Relaxed point defects in NaCd2GaTe4 (Pmn21)

Each is one defect in a periodic cell, named by the atoms that it adds and removes. Nearby atoms may have rearranged, and its site needn't be the most stable one. Unless it was free, the lattice is the bulk crystal's, which may come from another functional.

One Te vacancy (Cd12Ga6Na6Te23, charge +2), relaxed in r2SCAN:
47
Lattice="0 7.8206 -7.5308 9.5064 0 -7.5308 -9.5064 -7.8206 -7.5308" pbc="T T T"
Ga 0.046 -2.22 -19.011
Te -2.179 -2.572 -17.898
Cd 7.048 5.159 -15.157
Cd 2.402 -2.65 -15.054
Ga -4.752 1.385 -15.053
Cd -2.397 -2.659 -15.048
Na 0 1.257 -14.98
Ga 4.771 1.412 -15.04
Na -0.011 -6.646 -14.903
Te -4.753 -1.188 -14.431
Te -2.589 2.542 -14.191
Te 2.586 2.556 -14.216
Te -2.601 -5.312 -14.09
Te 0.004 -1.587 -13.991
Cd -3.059 -4.679 -11.438
Cd 3.086 -4.656 -11.43
Ga 0.008 -1.36 -11.392
Na -4.78 -1.15 -11.445
Cd 2.337 2.634 -11.38
Na 4.757 6.502 -11.368
Cd -7.213 -5.395 -11.307
Na 4.802 -1.039 -11.313
Cd 7.131 2.507 -11.309
Cd -2.265 2.587 -11.337
Te 0.04 1.158 -10.607
Te -7.229 -2.636 -10.386
Te -2.223 5.272 -10.442
Te 2.156 5.298 -10.438
Te -2.185 -2.346 -10.318
Te 2.202 -2.318 -10.327
Te -4.808 -6.371 -10.153
Te -4.645 1.515 -10.142
Te 4.711 1.687 -10.12
Na 0.005 1.202 -7.571
Cd 2.437 5.14 -7.635
Cd -2.434 -2.565 -7.458
Cd 2.403 -2.552 -7.47
Ga 4.718 1.386 -7.525
Te 4.777 -1.151 -6.819
Te -4.806 -1.144 -6.814
Te -2.555 2.514 -6.605
Te 2.555 2.503 -6.604
Te -6.924 -5.314 -6.549
Te -0.014 -1.557 -6.373
Te 0.014 6.11 -6.423
Ga -0.035 -1.405 -3.759
Te -0.058 1.109 -2.897

One Te vacancy (Cd12Ga6Na6Te23, charge -2), relaxed in r2SCAN:
47
Lattice="0 7.8206 -7.5308 9.5064 0 -7.5308 -9.5064 -7.8206 -7.5308" pbc="T T T"
Ga 0.017 -1.422 -18.86
Cd 2.293 2.643 -18.778
Te 0.003 1.085 -17.928
Te -2.044 -2.558 -17.739
Cd 1.983 -2.615 -15.197
Na 0.01 -6.711 -15.053
Ga 4.634 1.344 -15.067
Cd 6.986 5.246 -15.11
Cd -0.802 -2.813 -14.953
Ga -4.81 1.332 -15.023
Na -0.069 0.647 -14.714
Te -4.548 -1.199 -14.501
Te 4.47 -1.2 -14.319
Te 2.457 2.515 -14.168
Te 6.831 2.534 -14.183
Te -2.454 -5.194 -14.088
Te -2.594 2.467 -14.123
Ga -0.235 -1.379 -11.91
Na -4.653 -1.159 -11.472
Cd -7.103 -5.188 -11.382
Cd -2.298 2.668 -11.26
Cd 2.257 2.672 -11.281
Cd 7.172 2.69 -11.348
Cd -2.32 -5.183 -11.203
Na 4.58 -1.203 -11.242
Na 4.885 6.565 -11.205
Te -7.225 -2.485 -10.543
Te 1.969 -2.492 -10.477
Te -0.022 1.201 -10.544
Te 2.165 5.384 -10.408
Te -2.238 -2.519 -10.311
Te -4.768 1.602 -10.157
Te 4.761 1.658 -10.174
Te -4.778 -6.25 -10.146
Cd 2.309 -2.607 -7.68
Cd -2.63 -2.656 -7.537
Na -0.012 1.235 -7.515
Ga 4.862 1.496 -7.539
Cd 2.524 5.345 -7.522
Te 4.68 -1.09 -6.786
Te 2.628 2.585 -6.693
Te -6.962 -5.273 -6.599
Te -0.111 -1.608 -6.428
Te -0.028 6.127 -6.418
Ga -0.015 -1.336 -3.826
Te 0.014 1.214 -3.073
Te -2.234 -2.42 -2.889

One Te vacancy (Cd12Ga6Na6Te23, charge +1, atomic moments summing to 0.6 μB), relaxed in r2SCAN:
47
Lattice="0 7.8206 -7.5308 9.5064 0 -7.5308 -9.5064 -7.8206 -7.5308" pbc="T T T"
Ga 0.095 -2.972 -19.254
Cd 3.111 3.15 -18.954
Te -2.1 -2.45 -17.881
Cd 7.207 5.266 -15.16
Cd -2.47 -2.659 -15.106
Cd 2.482 -2.606 -15.083
Ga -4.735 1.348 -15.062
Na -0.023 -6.463 -14.971
Na 0.018 1.112 -15.025
Ga 4.809 1.46 -15.009
Te -4.815 -1.205 -14.421
Te -2.544 2.516 -14.234
Te 2.563 2.536 -14.232
Te -2.674 -5.289 -14.077
Te 6.937 2.626 -14.08
Te 0.001 -1.705 -13.966
Cd -3.126 -4.693 -11.412
Ga 0.001 -1.385 -11.391
Na -4.788 -1.146 -11.441
Cd -2.251 2.57 -11.384
Cd 2.334 2.617 -11.386
Na 4.801 6.39 -11.398
Cd -7.206 -5.297 -11.241
Na 4.794 -1.072 -11.219
Cd 7.104 2.664 -11.224
Te 0.038 1.137 -10.599
Te -2.209 5.247 -10.461
Te 2.154 5.292 -10.467
Te -7.178 -2.561 -10.353
Te -2.206 -2.357 -10.311
Te 2.18 -2.36 -10.298
Te -4.82 -6.46 -10.165
Te -4.612 1.519 -10.121
Te 4.692 1.674 -10.114
Cd 2.272 5.209 -7.647
Cd -2.436 -2.56 -7.451
Na -0.054 1.245 -7.543
Ga 4.641 1.417 -7.51
Cd 2.433 -2.549 -7.435
Te 4.803 -1.136 -6.853
Te -4.757 -1.093 -6.725
Te -6.865 -5.276 -6.552
Te 2.5 2.56 -6.572
Te -0.005 -1.542 -6.394
Te 0.015 6.342 -6.388
Ga -0.037 -1.395 -3.774
Te -0.08 1.118 -2.937

One Cd vacancy (Cd11Ga6Na6Te24, charge -2), relaxed in r2SCAN:
47
Lattice="0 7.8206 -7.5308 9.5064 0 -7.5308 -9.5064 -7.8206 -7.5308" pbc="T T T"
Ga -0.084 -1.332 -18.823
Te 0.153 1.206 -18.35
Te -2.212 -2.582 -17.894
Na 0.121 1.236 -15.321
Ga 4.839 1.413 -15.155
Cd 7.086 5.207 -15.161
Cd 2.364 -2.73 -15.071
Ga -4.777 1.484 -15.084
Cd -2.425 -2.564 -15.031
Na 0.204 -6.501 -14.787
Te -4.772 -1.098 -14.295
Te -2.574 -5.277 -14.16
Te -2.476 2.487 -14.226
Te 2.648 2.548 -14.161
Te -0.008 -1.511 -13.948
Cd 2.362 2.567 -11.353
Cd -7.157 -5.197 -11.319
Ga -0.008 -1.43 -11.277
Na 4.536 -1.436 -11.265
Cd -2.378 2.474 -11.34
Cd 7.199 2.547 -11.276
Na 4.754 6.595 -11.31
Cd -2.26 -5.25 -11.25
Na -4.869 -0.911 -11.183
Te 1.967 -2.856 -10.488
Te 0.016 1.139 -10.549
Te -2.186 5.25 -10.468
Te -7.391 -2.518 -10.397
Te -2.298 -2.484 -10.439
Te 2.171 5.261 -10.39
Te -4.749 -6.232 -10.191
Te 4.758 1.467 -10.203
Te -4.861 1.925 -10.146
Cd 2.372 -2.622 -7.742
Cd -2.459 -2.614 -7.572
Ga 4.783 1.382 -7.569
Na 0.021 1.185 -7.507
Cd 2.414 5.257 -7.534
Te 4.718 -1.175 -6.843
Te -4.788 -1.13 -6.833
Te -2.524 2.547 -6.583
Te 2.604 2.539 -6.644
Te 0.004 -1.623 -6.406
Te -0.034 6.203 -6.418
Te -6.723 -5.211 -6.327
Ga -0.008 -1.403 -3.779
Te 0.043 1.123 -2.917

One Cd vacancy (Cd11Ga6Na6Te24, charge -1, atomic moments summing to 0.6 μB), relaxed in r2SCAN:
47
Lattice="0 7.8206 -7.5308 9.5064 0 -7.5308 -9.5064 -7.8206 -7.5308" pbc="T T T"
Ga -0.075 -1.319 -18.847
Te 0.098 1.225 -18.309
Te -2.22 -2.552 -17.914
Na 0.087 1.213 -15.282
Ga 4.837 1.446 -15.152
Cd 2.357 -2.747 -15.126
Cd -2.475 -2.56 -15.058
Cd 7.095 5.204 -15.127
Ga -4.793 1.507 -15.038
Na 0.182 -6.479 -14.793
Te -4.786 -1.076 -14.263
Te -2.599 -5.276 -14.184
Te -2.484 2.494 -14.199
Te 2.624 2.511 -14.147
Te -0.015 -1.564 -13.978
Na 4.74 -1.361 -11.419
Cd -2.336 -5.304 -11.296
Cd -7.188 -5.212 -11.332
Ga -0.034 -1.51 -11.348
Cd -2.379 2.471 -11.322
Cd 2.353 2.537 -11.326
Cd 7.205 2.562 -11.259
Na 4.733 6.631 -11.314
Na -4.862 -0.954 -11.156
Te 0.02 1.051 -10.558
Te 2.149 -2.647 -10.446
Te -7.399 -2.521 -10.426
Te -2.262 -2.543 -10.441
Te -2.144 5.218 -10.436
Te 2.193 5.234 -10.387
Te 4.76 1.464 -10.208
Te -4.905 1.948 -10.152
Te -4.796 -6.217 -10.147
Cd 2.369 -2.653 -7.617
Cd -2.426 -2.627 -7.572
Ga 4.76 1.371 -7.576
Na 0.018 1.211 -7.518
Cd 2.425 5.26 -7.532
Te -4.787 -1.136 -6.948
Te 4.726 -1.182 -6.838
Te -2.527 2.544 -6.575
Te 2.595 2.542 -6.648
Te 0.001 -1.592 -6.397
Te -0.024 6.227 -6.427
Te -6.749 -5.176 -6.276
Ga 0.026 -1.418 -3.761
Te 0.03 1.108 -2.909

One Ga vacancy (Cd12Ga5Na6Te24, charge -3), loosely relaxed in r2SCAN:
47
Lattice="0 7.8206 -7.5308 9.5064 0 -7.5308 -9.5064 -7.8206 -7.5308" pbc="T T T"
Ga 0.04 -1.33 -18.86
Cd 2.431 2.759 -18.739
Te -2.143 -2.555 -18.032
Te 0.022 1.161 -18.03
Cd -2.212 -2.53 -15.188
Cd 2.226 -2.525 -15.164
Ga 4.751 1.359 -15.097
Cd 7.098 5.219 -15.083
Na -0.044 -6.469 -14.953
Ga -4.79 1.378 -15.028
Na 0.016 0.982 -14.808
Te -4.7 -1.199 -14.345
Te -2.674 -5.206 -14.104
Te -2.616 2.507 -14.117
Te 2.644 2.536 -14.112
Te -0.004 -1.838 -13.738
Cd -7.152 -5.241 -11.362
Cd 7.157 2.56 -11.391
Na 4.786 6.612 -11.298
Cd -2.353 -5.053 -11.192
Na -4.56 -1.328 -11.234
Na 4.556 -1.244 -11.238
Cd -2.218 2.696 -11.212
Cd 2.197 2.708 -11.225
Te -0.002 1.125 -10.832
Te -7.288 -2.529 -10.494
Te -1.994 -2.473 -10.352
Te 2.019 -2.473 -10.403
Te 2.176 5.421 -10.365
Te -4.686 1.535 -10.183
Te 4.72 1.644 -10.183
Te -4.777 -6.264 -10.148
Na -0.007 0.959 -7.84
Cd -2.608 -2.702 -7.708
Cd 2.457 -2.693 -7.729
Ga 4.761 1.4 -7.557
Cd 2.446 5.216 -7.526
Te -4.848 -1.166 -6.776
Te 4.745 -1.151 -6.792
Te -2.505 2.48 -6.702
Te 2.493 2.466 -6.693
Te -6.909 -5.245 -6.585
Te -0.036 -1.74 -6.396
Te 0.02 6.291 -6.437
Ga -0.024 -1.357 -3.832
Te -0.007 1.183 -3
Te -2.241 -2.394 -2.86

One Ga vacancy (Cd12Ga5Na6Te24, charge -2, atomic moments summing to 0.6 μB), relaxed in r2SCAN:
47
Lattice="0 7.8206 -7.5308 9.5064 0 -7.5308 -9.5064 -7.8206 -7.5308" pbc="T T T"
Ga 0.037 -1.395 -18.881
Cd 2.304 2.629 -18.772
Te -2.168 -2.563 -18.048
Te 0.012 1.068 -17.939
Cd -2.229 -2.543 -15.209
Cd 2.256 -2.541 -15.243
Ga 4.769 1.378 -15.115
Cd 7.076 5.216 -15.099
Ga -4.771 1.379 -15.019
Na -0.048 -6.44 -14.948
Na 0.03 0.962 -14.658
Te -4.682 -1.194 -14.329
Te -2.694 -5.218 -14.094
Te -2.592 2.51 -14.119
Te 2.654 2.502 -14.081
Te 0.024 -1.906 -13.791
Cd -7.147 -5.243 -11.377
Cd 7.14 2.551 -11.393
Na 4.376 -1.258 -11.311
Na 4.784 6.687 -11.348
Cd -2.265 -5.154 -11.21
Na -4.408 -1.249 -11.226
Cd -2.198 2.746 -11.232
Cd 2.219 2.737 -11.189
Te 0.002 1.149 -10.867
Te -7.229 -2.513 -10.561
Te 2.177 5.451 -10.354
Te -1.69 -2.554 -10.317
Te 1.7 -2.592 -10.332
Te -4.709 1.637 -10.2
Te 4.71 1.599 -10.196
Te -4.74 -6.19 -10.137
Na -0.002 1.053 -7.869
Cd -2.445 -2.683 -7.628
Cd 2.333 -2.724 -7.625
Ga 4.736 1.383 -7.564
Cd 2.44 5.233 -7.509
Te -4.792 -1.188 -6.885
Te 4.675 -1.189 -6.86
Te -2.503 2.487 -6.707
Te 2.492 2.479 -6.701
Te -6.893 -5.233 -6.59
Te -0.002 6.304 -6.454
Te -0.027 -1.618 -6.348
Ga -0.043 -1.322 -3.756
Te -0.007 1.218 -2.973
Te -2.299 -2.357 -2.88

One interstitial Te atom (Cd12Ga6Na6Te25, charge -2), relaxed in r2SCAN:
49
Lattice="0 7.8206 -7.5308 9.5064 0 -7.5308 -9.5064 -7.8206 -7.5308" pbc="T T T"
Cd 2.185 2.494 -19.132
Ga -0.094 -1.401 -18.765
Te -0.069 1.118 -17.974
Te -2.275 -2.511 -17.796
Na -0.588 -6.994 -15.298
Cd 7.038 5.33 -15.294
Na 1.163 0.558 -15.165
Ga 4.633 1.886 -15.207
Cd 2.178 -3.317 -15.05
Cd -2.538 -2.441 -14.925
Te 4.175 -0.556 -14.796
Ga -4.634 1.597 -14.819
Te -1.732 1.729 -14.299
Te 6.883 2.757 -14.204
Te -2.643 -5.192 -14.104
Te 2.546 3.043 -14.11
Te -4.741 -1.014 -13.923
Te 0.01 -1.891 -13.844
Na 4.736 -1.286 -11.844
Cd -2.128 2.504 -11.631
Cd 7.097 2.701 -11.365
Na 4.72 6.599 -11.369
Cd -7.027 -5.196 -11.28
Ga 0.023 -1.441 -11.269
Cd 2.383 2.672 -11.293
Cd -2.432 -5.211 -11.228
Te -2.156 5.276 -10.587
Te 2.216 -2.59 -10.541
Na -4.774 -0.914 -10.498
Te 0.12 1.112 -10.457
Te -7.418 -2.559 -10.307
Te -4.725 2.143 -10.327
Te 2.161 5.364 -10.283
Te -2.145 -2.541 -10.246
Te 4.766 1.484 -10.231
Te -4.747 -6.336 -10.011
Cd 2.306 -2.255 -7.734
Ga 4.739 1.513 -7.574
Cd -1.92 -3.393 -7.522
Na -0.058 1.397 -7.426
Cd 2.515 5.449 -7.407
Te 4.737 -1.025 -6.873
Te -7.488 -6.03 -6.774
Te -4.603 -3.673 -6.603
Te 2.594 2.658 -6.626
Te -0.115 -1.453 -6.467
Te -0.071 6.043 -6.308
Ga 0.022 -1.343 -3.832
Te -0.013 1.23 -3.187

One interstitial Te atom (Cd12Ga6Na6Te25, charge -1, atomic moments summing to 0.6 μB), relaxed in r2SCAN:
49
Lattice="0 7.8206 -7.5308 9.5064 0 -7.5308 -9.5064 -7.8206 -7.5308" pbc="T T T"
Cd 2.233 2.471 -18.909
Ga -0.09 -1.448 -18.771
Te -0.092 1.079 -17.971
Te -2.274 -2.573 -17.857
Na -0.445 -6.953 -15.269
Ga 4.732 1.789 -15.175
Cd 7.088 5.296 -15.174
Cd 1.918 -3.38 -15.08
Na 0.764 0.841 -15.058
Cd -2.602 -2.506 -14.995
Ga -4.713 1.771 -14.917
Te 3.719 -0.363 -14.211
Te -2.025 1.986 -14.197
Te 2.626 3.018 -14.151
Te -2.589 -5.223 -14.14
Te -4.748 -0.987 -14.11
Te -0.084 -1.778 -13.927
Na 4.861 -1.411 -11.61
Cd -7.033 -5.193 -11.371
Cd -2.143 2.539 -11.44
Na 4.74 6.612 -11.362
Cd -2.411 -5.242 -11.281
Ga 0.049 -1.483 -11.341
Cd 2.468 2.628 -11.329
Cd 7.134 2.604 -11.337
Na -4.769 -1.218 -10.945
Te 0.167 1.072 -10.578
Te 2.245 -2.609 -10.539
Te -2.079 5.251 -10.479
Te -7.433 -2.592 -10.285
Te -2.091 -2.575 -10.301
Te -4.685 1.76 -10.257
Te 2.218 5.305 -10.322
Te 4.798 1.409 -10.227
Te -4.763 -6.296 -10.084
Cd 2.354 -2.252 -7.74
Na 0.009 1.397 -7.583
Ga 4.785 1.479 -7.586
Cd -1.927 -3.162 -7.527
Cd 2.539 5.391 -7.458
Te -4.735 -3.095 -6.865
Te 4.775 -1.053 -6.851
Te 2.618 2.621 -6.686
Te -2.548 2.656 -6.661
Te -7.351 -5.98 -6.588
Te -0.03 -1.402 -6.445
Te -0.013 6.077 -6.32
Ga 0.088 -1.374 -3.806
Te 0.047 1.189 -3.152

One interstitial Te atom (Cd12Ga6Na6Te25, charge -3, atomic moments summing to 0.6 μB), relaxed in r2SCAN:
49
Lattice="0 7.8206 -7.5308 9.5064 0 -7.5308 -9.5064 -7.8206 -7.5308" pbc="T T T"
Cd 2.198 2.467 -19.142
Ga -0.088 -1.404 -18.738
Te -0.057 1.115 -17.945
Te -2.289 -2.505 -17.785
Na -0.565 -7.021 -15.35
Cd 7.066 5.33 -15.286
Ga 4.578 1.922 -15.22
Na 1.203 0.549 -15.122
Cd 2.267 -3.361 -15.034
Cd -2.542 -2.472 -14.898
Te 4.202 -0.524 -14.783
Ga -4.588 1.581 -14.754
Te -1.627 1.769 -14.318
Te 6.852 2.765 -14.198
Te -2.62 -5.249 -14.146
Te 2.504 3.076 -14.077
Te 0.03 -1.926 -13.86
Te -4.719 -1.148 -13.795
Na 4.73 -1.263 -11.833
Cd -2.131 2.523 -11.685
Cd -6.989 -5.184 -11.396
Cd 7.1 2.71 -11.366
Na 4.723 6.663 -11.387
Cd -2.442 -5.268 -11.267
Ga 0.005 -1.457 -11.287
Cd 2.344 2.682 -11.268
Te -2.142 5.292 -10.576
Te 2.199 -2.598 -10.54
Te 0.093 1.097 -10.453
Na -4.791 -0.926 -10.436
Te -7.421 -2.588 -10.289
Te -2.161 -2.576 -10.277
Te 4.755 1.493 -10.253
Te -4.713 2.151 -10.34
Te 2.165 5.39 -10.289
Te -4.775 -6.281 -10.047
Cd 2.265 -2.243 -7.74
Ga 4.73 1.497 -7.595
Cd -1.995 -3.374 -7.534
Na -0.101 1.418 -7.432
Cd 2.542 5.497 -7.406
Te 4.722 -1.042 -6.9
Te -7.505 -6.063 -6.766
Te 2.562 2.658 -6.728
Te -0.154 -1.427 -6.488
Te -4.582 -3.63 -6.404
Te -0.058 6.046 -6.295
Ga 0.022 -1.32 -3.853
Te 0.005 1.255 -3.221

One interstitial Cd atom (Cd13Ga6Na6Te24, charge +2), relaxed in r2SCAN:
49
Lattice="0 7.8206 -7.5308 9.5064 0 -7.5308 -9.5064 -7.8206 -7.5308" pbc="T T T"
Cd 2.272 2.645 -18.852
Ga 0.084 -1.405 -18.802
Te 0.023 1.098 -18.048
Te -1.924 -2.728 -17.638
Cd 0.124 -4.191 -16.109
Ga -4.826 1.487 -15.142
Ga 4.674 1.508 -15.108
Cd 6.961 5.268 -15.145
Na -0.112 1.21 -14.953
Na 0.005 -7.165 -14.866
Cd 2.603 -2.365 -14.934
Cd -2.68 -2.445 -14.794
Te -2.428 -5.252 -14.206
Te -2.7 2.633 -14.151
Te 2.499 2.585 -14.171
Te -4.932 -0.976 -14.123
Te -0.02 -1.663 -13.92
Cd 7.115 2.531 -11.466
Cd -7.017 -5.328 -11.405
Cd -2.298 -5.277 -11.318
Ga 0.001 -1.424 -11.276
Cd -2.37 2.618 -11.315
Cd 2.299 2.58 -11.336
Na 4.758 -1.176 -11.231
Na 4.927 6.338 -11.238
Na -4.713 -1.199 -11.046
Te -0.046 1.133 -10.605
Te -2.15 -2.605 -10.382
Te 2.181 -2.511 -10.376
Te -2.156 5.321 -10.409
Te 2.208 5.284 -10.4
Te -7.309 -2.649 -10.271
Te -4.698 -6.423 -10.223
Te 4.758 1.645 -10.187
Te -4.813 1.662 -10.196
Na 0.069 1.406 -7.559
Ga 4.866 1.404 -7.583
Cd 2.466 5.247 -7.598
Cd -2.314 -2.533 -7.544
Cd 2.366 -2.533 -7.522
Te -7.08 -5.191 -6.719
Te 4.738 -1.094 -6.74
Te -4.625 -1.002 -6.738
Te -2.621 2.586 -6.722
Te 2.739 2.586 -6.661
Te 0.022 -1.395 -6.365
Te -0.022 5.731 -6.246
Ga 0.037 -1.408 -3.741
Te 0.027 1.23 -3.011

One interstitial Cd atom (Cd13Ga6Na6Te24, charge +1, atomic moments summing to 0.5 μB), relaxed in r2SCAN:
49
Lattice="0 7.8206 -7.5308 9.5064 0 -7.5308 -9.5064 -7.8206 -7.5308" pbc="T T T"
Cd 2.344 2.609 -18.863
Ga 0.032 -1.404 -18.791
Te 0.024 1.127 -18.095
Te -2.121 -2.586 -17.782
Cd 0.02 -4.151 -16.168
Ga -4.755 1.453 -15.071
Ga 4.72 1.464 -15.06
Cd 6.992 5.244 -15.13
Na -0.05 1.225 -15.03
Na 0.018 -7.052 -14.851
Cd -2.595 -2.515 -14.896
Cd 2.554 -2.486 -14.933
Te -2.493 -5.304 -14.191
Te -4.856 -1.048 -14.157
Te 2.535 2.565 -14.159
Te -2.606 2.603 -14.143
Te -0.009 -1.597 -13.924
Cd 7.159 2.556 -11.36
Cd -7.076 -5.273 -11.327
Cd -2.326 -5.264 -11.327
Ga 0.001 -1.401 -11.289
Cd -2.331 2.612 -11.309
Cd 2.325 2.593 -11.322
Na 4.804 6.491 -11.307
Na 4.769 -1.188 -11.238
Na -4.709 -1.169 -11.093
Te -0.011 1.143 -10.555
Te -2.152 -2.583 -10.397
Te 2.182 -2.529 -10.418
Te -2.161 5.301 -10.404
Te 2.196 5.283 -10.39
Te -7.307 -2.569 -10.297
Te -4.716 -6.334 -10.164
Te 4.753 1.623 -10.167
Te -4.758 1.659 -10.146
Cd -2.332 -2.552 -7.563
Cd 2.369 -2.574 -7.577
Ga 4.795 1.399 -7.557
Cd 2.463 5.248 -7.582
Na 0.051 1.37 -7.512
Te 4.719 -1.129 -6.794
Te -6.987 -5.271 -6.667
Te -4.654 -1.067 -6.748
Te -2.603 2.571 -6.64
Te 2.681 2.583 -6.608
Te 0.029 -1.46 -6.409
Te -0.017 5.822 -6.268
Ga 0.024 -1.406 -3.779
Te 0.03 1.171 -2.933

One interstitial Ga atom (Cd12Ga7Na6Te24, charge +3), relaxed in r2SCAN:
49
Lattice="0 7.8206 -7.5308 9.5064 0 -7.5308 -9.5064 -7.8206 -7.5308" pbc="T T T"
Ga 0.047 -1.563 -18.751
Cd 2.559 2.674 -18.685
Te 0.043 1.118 -18.383
Te -2.104 -2.74 -17.896
Na 0.041 -4.325 -16.129
Cd 2.515 -2.423 -15.053
Ga -4.856 1.216 -15.099
Cd 7.04 5.153 -15.135
Cd -2.448 -2.532 -15.05
Ga 4.839 1.383 -15.02
Na -0.129 1.384 -14.376
Te -4.795 -1.252 -14.204
Te 2.667 2.514 -14.164
Te -2.338 -5.421 -14.06
Te -2.894 2.591 -14.097
Te 0.019 -1.622 -13.969
Ga 0.033 -6.723 -13.557
Cd -7.19 -5.492 -11.36
Cd 7.347 2.334 -11.405
Ga 0.029 -1.469 -11.319
Cd 2.405 2.502 -11.34
Cd -2.359 2.553 -11.275
Na 4.813 6.381 -11.274
Na -4.764 -1.329 -11.174
Na 4.781 -1.157 -11.177
Cd -2.478 -5.197 -11.128
Te 0.016 1.094 -10.685
Te -7.304 -2.743 -10.364
Te -2.149 -2.55 -10.358
Te 2.211 -2.506 -10.357
Te -2.185 5.228 -10.401
Te 2.197 5.172 -10.416
Te -4.791 -6.45 -10.162
Te -4.689 1.445 -10.107
Te 4.872 1.669 -10.149
Na 0.192 1.143 -7.631
Ga 4.879 1.249 -7.595
Cd 2.474 5.133 -7.641
Cd -2.365 -2.599 -7.528
Cd 2.397 -2.627 -7.508
Te 4.779 -1.215 -6.76
Te -4.672 -1.145 -6.687
Te -2.412 2.474 -6.67
Te -7.126 -5.415 -6.555
Te 2.778 2.499 -6.609
Te 0.016 -1.609 -6.353
Te 0.031 6.289 -6.393
Ga 0.019 -1.534 -3.739
Te 0.062 0.962 -2.802

Te in place of one Na atom (Cd12Ga6Na5Te25, charge +1), loosely relaxed in r2SCAN:
48
Lattice="0 7.8206 -7.5308 9.5064 0 -7.5308 -9.5064 -7.8206 -7.5308" pbc="T T T"
Cd 2.432 2.626 -19.003
Ga 0.038 -1.361 -18.77
Te 0.096 1.169 -18.104
Te -2.155 -2.525 -17.949
Cd -2.31 -2.464 -15.131
Na 0.026 1.185 -15.051
Ga -4.694 1.441 -15.052
Ga 4.742 1.393 -15.088
Cd 6.995 5.219 -15.137
Cd 2.474 -2.71 -15.04
Te -4.671 -1.126 -14.298
Te 2.579 2.533 -14.165
Te -2.518 2.564 -14.166
Te -2.767 -5.204 -14.103
Te 0.08 -1.614 -13.932
Cd 7.092 2.631 -11.355
Ga 0.014 -1.42 -11.317
Na -4.731 -1.154 -11.254
Na 4.729 -1.219 -11.318
Cd -2.307 2.563 -11.335
Cd 2.329 2.574 -11.342
Na 4.752 6.583 -11.295
Cd -2.246 -5.24 -11.182
Cd -7.014 -5.14 -11.249
Te 0.014 1.12 -10.565
Te 2.173 -2.564 -10.414
Te -7.295 -2.488 -10.36
Te -2.172 -2.53 -10.413
Te -2.203 5.263 -10.418
Te 2.171 5.275 -10.414
Te -4.682 -6.284 -10.159
Te -4.733 1.64 -10.169
Te 4.731 1.585 -10.165
Te 8.627 0.767 -7.809
Cd -2.397 -2.576 -7.563
Cd 2.378 -2.624 -7.579
Na -0.005 1.24 -7.554
Ga 4.608 1.378 -7.56
Cd 2.548 5.284 -7.612
Te -4.746 -1.149 -6.821
Te 4.694 -1.137 -6.789
Te -6.96 -5.42 -6.747
Te -2.586 2.539 -6.64
Te 2.519 2.616 -6.576
Te 0.011 -1.543 -6.393
Te 0.017 6.065 -6.36
Ga -0.024 -1.473 -3.78
Te 0.018 1.175 -3.107

Te in place of one Na atom (Cd12Ga6Na5Te25, charge +3), relaxed in r2SCAN:
48
Lattice="0 7.8206 -7.5308 9.5064 0 -7.5308 -9.5064 -7.8206 -7.5308" pbc="T T T"
Ga 0.02 -1.349 -18.815
Cd 2.329 2.607 -18.768
Te -2.154 -2.52 -18.001
Te 0.017 1.145 -18.047
Cd -2.323 -2.528 -15.177
Cd 2.375 -2.466 -15.178
Ga -4.683 1.268 -15.187
Ga 4.721 1.413 -15.062
Cd 6.947 5.139 -15.136
Te 0 -6.595 -15.042
Na -0.146 1.289 -14.932
Te -4.691 -1.189 -14.293
Te -2.658 -5.279 -14.16
Te 2.535 2.529 -14.193
Te -2.763 2.655 -14.124
Te 0.009 -1.576 -13.956
Cd 2.288 2.516 -11.391
Na 4.732 6.505 -11.359
Ga -0.007 -1.437 -11.329
Na 4.724 -1.221 -11.346
Cd -2.336 2.528 -11.307
Cd 7.052 2.646 -11.33
Cd -7.06 -5.184 -11.248
Cd -2.281 -5.222 -11.236
Na -4.696 -1.136 -11.237
Te -0.022 1.099 -10.59
Te -7.301 -2.499 -10.483
Te -2.177 -2.549 -10.41
Te 2.164 -2.53 -10.419
Te -2.241 5.235 -10.403
Te 2.196 5.201 -10.423
Te -4.721 -6.353 -10.244
Te 4.714 1.576 -10.199
Te -4.759 1.643 -10.141
Cd 2.311 -2.626 -7.577
Cd -2.402 -2.505 -7.575
Na 0.086 1.272 -7.588
Ga 4.677 1.283 -7.626
Cd 2.563 5.201 -7.649
Te 4.681 -1.192 -6.822
Te -4.777 -1.127 -6.831
Te -6.876 -5.282 -6.678
Te -2.534 2.49 -6.61
Te 2.65 2.584 -6.553
Te 0.024 6.199 -6.481
Te -0.017 -1.487 -6.332
Ga -0.021 -1.633 -3.73
Te -0.003 1.102 -2.914

Te in place of one Na atom (Cd12Ga6Na5Te25, charge -1), relaxed in r2SCAN:
48
Lattice="0 7.8206 -7.5308 9.5064 0 -7.5308 -9.5064 -7.8206 -7.5308" pbc="T T T"
Cd 2.405 2.538 -18.959
Ga 0.018 -1.401 -18.451
Te 0.011 1.184 -18.101
Te -2.215 -2.494 -17.635
Cd 7.163 5.643 -15.489
Na -0.041 1.146 -15.075
Ga -4.796 1.444 -15.091
Ga 4.783 1.489 -15.095
Cd -2.545 -2.672 -14.833
Cd 2.491 -2.631 -14.813
Te -4.85 -1.078 -14.267
Te 2.517 2.535 -14.262
Te -2.479 -5.389 -14.212
Te -2.581 2.567 -14.24
Te 6.811 2.882 -14.228
Te -0.028 -1.606 -13.872
Cd -2.403 -5.282 -11.399
Cd -2.289 2.475 -11.413
Cd 2.327 2.529 -11.43
Cd 7.185 2.768 -11.377
Na 4.85 6.549 -11.436
Cd -7.167 -5.126 -11.323
Ga -0.014 -1.431 -11.278
Na -4.804 -1.263 -11.227
Na 4.705 -1.089 -11.198
Te -2.193 5.24 -10.753
Te 2.182 5.268 -10.664
Te 0.023 1.111 -10.487
Te -2.192 -2.595 -10.398
Te 2.176 -2.593 -10.448
Te -4.795 -6.298 -10.203
Te -4.716 1.574 -10.204
Te 4.764 1.734 -10.195
Te -7.285 -2.542 -10.088
Cd 2.304 5.571 -7.832
Te -0.039 7.389 -7.714
Cd 2.395 -2.574 -7.605
Cd -2.402 -2.528 -7.549
Ga 4.731 1.532 -7.546
Na -0.016 1.57 -7.408
Te 4.737 -1.062 -6.951
Te -7.043 -5.372 -6.705
Te -4.699 -1.032 -6.721
Te 0.026 -1.365 -6.583
Te 2.664 2.805 -6.648
Te 0.021 5.313 -5.732
Ga 0.005 -1.337 -3.955
Te -0.03 1.186 -3.044
